Relaxed surfaces of HoHfN2 (P4/mmm)

Miller indices refer to the conventional cell with roughly a = 3.3 Å, c = 4.7 Å. A slab's termination, or an adsorbate's site, needn't be the most stable one. Unless it was free, the lattice is the bulk crystal's, which may come from another functional.

A (110) slab (4 Hf, 4 Ho and 8 N atoms), relaxed in RPBE:
16
Lattice="4.7128 0 0 0 4.7311 0 0 0 22.4366" pbc="T T F"
Ho 0 0 7.644
N 0 2.366 7.66
N 2.356 0 7.777
Hf 2.356 2.366 7.888
N 0 0 9.961
N 2.356 2.366 9.99
Hf 2.356 0 10.078
Ho 0 2.366 10.071
Ho 0 0 12.365
N 2.356 0 12.447
Hf 2.356 2.366 12.358
N 0 2.366 12.475
Hf 2.356 0 14.548
N 2.356 2.366 14.66
N 0 0 14.777
Ho 0 2.366 14.793

A (110) slab with N added as an adsorbate (8 Hf, 8 Ho and 17 N atoms), relaxed in RPBE with the first 16 atoms held:
33
Lattice="4.7128 4.7311 0 -4.7128 4.7311 0 0 0 22.4366" pbc="T T F"
Ho 0 0 6.394
N 0 2.366 6.41
Ho 0 4.731 6.394
N 0 7.097 6.41
N -2.356 4.731 6.527
N 2.356 4.731 6.527
Hf -2.356 2.366 6.638
Hf 2.356 2.366 6.638
N 0 0 8.711
N -2.356 2.366 8.74
N 2.356 2.366 8.74
N 0 4.731 8.711
Ho 0 2.366 8.821
Hf -2.356 4.731 8.828
Hf 2.356 4.731 8.828
Ho 0 7.097 8.821
Ho -0.001 0 11.146
Hf -2.356 2.366 11.123
Hf 2.356 2.365 11.123
Ho 0 4.731 11.064
N -2.351 4.731 11.187
N 2.351 4.731 11.185
N 0 2.338 11.26
N 0 7.124 11.26
N -2.356 2.366 13.309
Hf -2.182 4.731 13.325
Hf 2.184 4.731 13.323
N -2.356 7.096 13.309
Ho 0.001 2.252 13.602
N 0.001 4.731 13.614
Ho 0.001 7.21 13.602
N 4.035 4.731 14.04
N -4.03 4.731 14.055

A (110) slab with N added as an adsorbate (8 Hf, 8 Ho and 17 N atoms), relaxed in RPBE with the first 16 atoms held:
33
Lattice="4.7128 4.7311 0 -4.7128 4.7311 0 0 0 22.4366" pbc="T T F"
Ho 0 0 6.394
N 0 2.366 6.41
Ho 0 4.731 6.394
N 0 7.097 6.41
N -2.356 4.731 6.527
N 2.356 4.731 6.527
Hf -2.356 2.366 6.638
Hf 2.356 2.366 6.638
N 0 0 8.711
N -2.356 2.366 8.74
N 2.356 2.366 8.74
N 0 4.731 8.711
Ho 0 2.366 8.821
Hf -2.356 4.731 8.828
Hf 2.356 4.731 8.828
Ho 0 7.097 8.821
Ho 0.004 0.005 11.132
Hf -2.353 2.396 11.114
Ho -0.008 4.735 11.149
Hf -2.351 7.08 11.105
N -0.008 2.368 11.224
N 2.356 4.715 11.189
N -2.36 4.75 11.23
N 0.005 7.094 11.23
Hf 2.349 4.63 13.279
N 2.36 6.943 13.263
Hf -2.432 4.784 13.417
N -0.01 0.026 13.506
N 0.149 4.747 13.51
N -2.353 7.051 13.473
Ho -0.088 2.409 13.674
Ho 0.091 7.103 13.675
N -2.333 2.958 14.568

A (110) slab (8 Hf, 8 Ho and 16 N atoms), relaxed in RPBE with the first 16 atoms held:
32
Lattice="4.7128 4.7311 0 -4.7128 4.7311 0 0 0 22.4366" pbc="T T F"
Ho 0 0 6.394
N 0 2.366 6.41
Ho 0 4.731 6.394
N 0 7.097 6.41
N -2.356 4.731 6.527
N 2.356 4.731 6.527
Hf -2.356 2.366 6.638
Hf 2.356 2.366 6.638
N 0 0 8.711
N -2.356 2.366 8.74
N 2.356 2.366 8.74
N 0 4.731 8.711
Ho 0 2.366 8.821
Hf -2.356 4.731 8.828
Hf 2.356 4.731 8.828
Ho 0 7.097 8.821
Ho 0 0 11.12
Hf -2.356 2.366 11.116
Hf 2.357 2.366 11.116
Ho 0 4.731 11.12
N 0 2.366 11.228
N -2.356 4.731 11.2
N 2.356 4.731 11.2
N 0 7.097 11.228
Hf -2.357 4.731 13.3
Hf 2.356 4.731 13.3
N -2.356 2.366 13.41
N 2.357 2.366 13.41
Ho 0 2.366 13.546
N -4.711 4.731 13.527
N 0.001 4.731 13.527
Ho 0 7.097 13.546
